Relaxed surfaces of Re3B4 (P63/mmc)

Miller indices refer to the conventional cell with roughly a = 2.9 Å, c = 19.4 Å. A slab's termination, or an adsorbate's site, needn't be the most stable one. Unless it was free, the lattice is the bulk crystal's, which may come from another functional.

A (0001) slab (8 B and 6 Re atoms), relaxed in r2SCAN:
14
Lattice="2.8787 0 0 -1.4393 2.493 0 0 0 31.6094" pbc="T T F"
Re 0 1.662 7.336
B 1.439 0.831 8.735
B 0 1.662 9.462
Re 1.439 0.831 10.983
B 0 1.662 12.503
B 1.439 0.831 13.238
Re 0 1.662 14.7
Re 1.439 0.831 16.909
B 0 1.662 18.372
B 1.439 0.831 19.107
Re 0 1.662 20.626
B 1.439 0.831 22.148
B 0 1.662 22.875
Re 1.439 0.831 24.273

A (10-10) slab (40 B and 30 Re atoms), relaxed in r2SCAN:
70
Lattice="2.8787 0 0 0 19.2595 0 0 0 25.323" pbc="T T F"
B 1.439 2.574 7.402
Re 1.439 4.815 7.384
B 1.439 7.055 7.402
Re 1.439 10.708 7.436
B 1.439 12.901 7.371
B 1.439 15.988 7.371
Re 1.439 18.181 7.436
B 0 3.287 7.986
B 0 6.343 7.986
B 0 12.216 7.984
B 0 16.673 7.984
Re 0 1.081 8.121
Re 0 8.548 8.121
Re 0 14.445 8.073
Re 0 4.815 9.746
Re 0 10.73 9.747
B 0 12.925 9.742
B 0 15.964 9.742
Re 0 18.159 9.747
B 0 2.599 9.758
B 0 7.031 9.758
Re 1.439 1.091 10.577
B 1.439 3.299 10.586
B 1.439 6.331 10.586
Re 1.439 8.539 10.577
B 1.439 12.215 10.581
Re 1.439 14.445 10.557
B 1.439 16.674 10.581
B 1.439 12.932 12.237
B 1.439 15.957 12.237
B 1.439 2.584 12.251
Re 1.439 4.815 12.268
B 1.439 7.046 12.251
Re 1.439 10.714 12.255
Re 1.439 18.175 12.255
Re 0 1.084 13.068
B 0 3.303 13.086
B 0 6.327 13.086
Re 0 8.545 13.068
B 0 12.214 13.073
Re 0 14.445 13.055
B 0 16.675 13.073
B 0 2.585 14.742
B 0 7.045 14.742
Re 0 10.721 14.746
B 0 12.929 14.737
B 0 15.961 14.737
Re 0 18.168 14.746
Re 0 4.815 14.766
Re 1.439 1.1 15.576
B 1.439 3.296 15.581
B 1.439 6.334 15.581
Re 1.439 8.53 15.576
B 1.439 12.229 15.565
Re 1.439 14.445 15.577
B 1.439 16.66 15.565
Re 1.439 10.711 17.202
Re 1.439 18.178 17.202
B 1.439 2.586 17.339
Re 1.439 4.815 17.25
B 1.439 7.043 17.339
B 1.439 12.917 17.337
B 1.439 15.972 17.337
Re 0 1.078 17.887
Re 0 8.551 17.887
B 0 12.204 17.921
Re 0 14.445 17.939
B 0 16.685 17.921
B 0 3.271 17.952
B 0 6.359 17.952

A (10-11) slab (40 B and 30 Re atoms), relaxed in r2SCAN:
70
Lattice="2.8787 0 0 1.4393 19.4201 0 0 0 27.0431" pbc="T T F"
B 1.439 2.325 7.438
Re 1.438 4.633 7.704
Re 2.878 0.815 8.017
B 1.438 6.819 7.958
B 2.878 2.989 8.069
B 2.877 6.045 8.492
Re 1.439 10.464 8.483
B 1.439 12.671 8.678
Re 2.877 8.227 8.869
B 1.438 15.742 9.072
B 2.878 11.912 9.18
Re 1.438 17.958 9.317
Re 2.878 14.117 9.55
B 2.878 2.11 9.752
B 2.878 16.37 9.752
Re 2.878 4.328 10.028
B 2.878 6.53 10.317
Re 1.439 0.546 10.43
B 1.439 2.724 10.68
Re 2.878 10.21 10.76
B 2.879 12.391 11.025
B 1.438 5.727 11.057
Re 1.439 7.921 11.313
B 2.879 15.423 11.391
Re 2.879 17.611 11.724
B 1.439 11.581 11.77
Re 1.44 13.804 12.018
B 1.439 1.821 12.254
B 1.439 16.02 12.313
Re 1.439 4.022 12.546
B 1.439 6.238 12.799
Re 2.878 0.224 12.869
B 2.878 2.417 13.175
Re 1.439 9.879 13.249
B 2.878 5.416 13.54
B 1.44 12.084 13.503
Re 2.879 7.621 13.794
B 1.44 15.083 13.868
B 2.879 11.262 14.244
Re 1.44 17.276 14.174
Re 2.879 13.478 14.497
B 2.879 1.48 14.73
B 2.879 15.679 14.79
Re 2.878 3.696 15.025
B 2.879 5.919 15.274
Re 2.879 19.31 15.32
B 1.439 2.077 15.652
Re 2.879 9.579 15.731
B 1.439 5.109 16.018
B 2.88 11.773 15.986
Re 1.44 7.29 16.283
B 2.879 14.776 16.363
Re 2.879 16.954 16.613
B 1.44 10.97 16.726
Re 1.44 13.172 17.015
B 1.44 1.13 17.291
B 1.44 15.39 17.291
Re 1.44 3.382 17.493
Re 1.44 18.962 17.726
B 1.44 5.588 17.863
B 2.88 1.758 17.972
Re 1.441 9.273 18.174
B 2.879 4.829 18.365
Re 2.879 7.036 18.561
B 1.441 11.454 18.552
B 1.44 14.511 18.974
Re 1.44 16.685 19.026
B 2.88 10.681 19.085
Re 2.88 12.867 19.339
B 2.879 15.175 19.605

A (20-21) slab (72 B and 54 Re atoms), relaxed in r2SCAN:
126
Lattice="2.8787 0 0 1.4393 38.5995 0 0 0 26.2109" pbc="T T F"
B 1.441 2.387 7.472
Re 1.441 4.704 7.577
B 1.44 6.905 7.685
Re 1.442 10.576 7.958
B 1.442 12.779 8.007
B 2.88 3.093 8.06
Re 2.88 0.922 8.154
B 1.442 15.871 8.186
B 2.88 6.169 8.263
Re 1.442 18.072 8.395
Re 2.88 8.37 8.5
B 2.881 12.06 8.572
B 1.443 21.736 8.615
Re 2.882 14.286 8.79
B 2.881 16.524 8.82
Re 1.442 23.97 8.763
B 1.442 26.207 8.928
Re 2.882 20.193 9.223
Re 1.441 29.855 9.219
B 2.882 22.404 9.254
B 1.441 32.05 9.285
B 2.881 25.454 9.46
B 1.442 35.135 9.513
Re 1.441 37.351 9.619
Re 2.881 27.644 9.749
B 2.88 2.331 9.799
Re 2.88 4.56 9.917
B 2.881 31.328 9.855
B 2.88 6.775 10.055
Re 2.881 33.546 10.093
B 2.881 35.8 10.166
Re 2.882 10.472 10.254
B 2.881 12.662 10.373
B 2.88 15.701 10.543
Re 1.441 0.818 10.59
B 1.441 3.008 10.679
Re 2.881 17.901 10.687
B 1.441 6.027 10.848
Re 1.441 8.232 10.956
B 2.881 21.598 10.968
Re 2.881 23.807 11.119
B 1.442 11.905 11.17
Re 1.441 14.136 11.272
B 2.881 26.021 11.277
B 1.441 16.358 11.418
Re 2.879 29.723 11.515
Re 1.441 20.038 11.668
B 2.879 31.917 11.656
B 1.442 22.241 11.853
B 2.878 34.962 11.853
Re 2.877 37.157 12.049
B 1.442 25.259 12.054
Re 1.44 27.471 12.18
B 1.439 2.211 12.312
Re 1.439 4.429 12.449
B 1.44 31.152 12.449
B 1.439 6.655 12.551
Re 1.439 33.383 12.552
B 1.439 35.61 12.747
Re 1.44 10.311 12.758
B 1.439 12.527 12.865
Re 2.879 0.66 13.034
B 1.44 15.541 13.03
B 2.878 2.873 13.181
Re 1.439 17.755 13.177
B 2.879 5.887 13.346
Re 2.879 8.104 13.453
B 1.44 21.404 13.464
B 2.879 11.759 13.66
Re 1.439 23.631 13.659
Re 2.879 13.985 13.762
B 1.438 25.861 13.762
B 2.879 16.204 13.899
Re 1.438 29.543 14.031
Re 2.88 19.856 14.162
B 1.437 31.754 14.156
B 2.879 22.051 14.358
B 1.437 34.773 14.358
Re 1.437 36.976 14.543
B 2.878 25.097 14.555
Re 2.878 27.291 14.696
B 2.877 2.056 14.793
Re 2.877 4.278 14.939
B 2.877 30.992 14.934
B 2.876 6.509 15.04
Re 2.876 33.207 15.092
B 2.877 35.415 15.243
Re 2.877 10.182 15.255
B 2.877 12.387 15.363
Re 1.437 0.514 15.524
B 2.877 15.406 15.532
Re 2.877 17.596 15.621
B 1.438 2.714 15.668
B 1.437 5.752 15.838
Re 1.436 7.942 15.957
B 2.877 21.213 16.045
Re 2.876 23.468 16.118
B 1.438 11.639 16.155
Re 1.438 13.854 16.294
B 1.438 16.084 16.412
B 2.877 25.685 16.356
Re 2.876 29.37 16.462
Re 1.438 19.663 16.592
B 1.437 21.878 16.698
B 2.876 31.56 16.751
B 1.437 24.964 16.926
Re 1.438 27.158 16.992
B 2.875 34.61 16.957
Re 2.875 36.82 16.988
B 1.437 30.807 17.283
B 1.437 1.89 17.39
Re 1.436 4.128 17.421
Re 1.437 33.044 17.448
B 1.437 6.355 17.639
B 1.436 35.278 17.596
Re 1.438 10.044 17.711
Re 2.876 0.342 17.816
B 1.438 12.246 17.947
B 2.876 2.543 18.025
Re 1.438 17.492 18.057
B 2.876 5.635 18.204
B 1.438 15.321 18.151
Re 2.876 7.838 18.253
B 2.878 11.509 18.526
Re 2.877 13.71 18.634
B 2.877 16.027 18.739
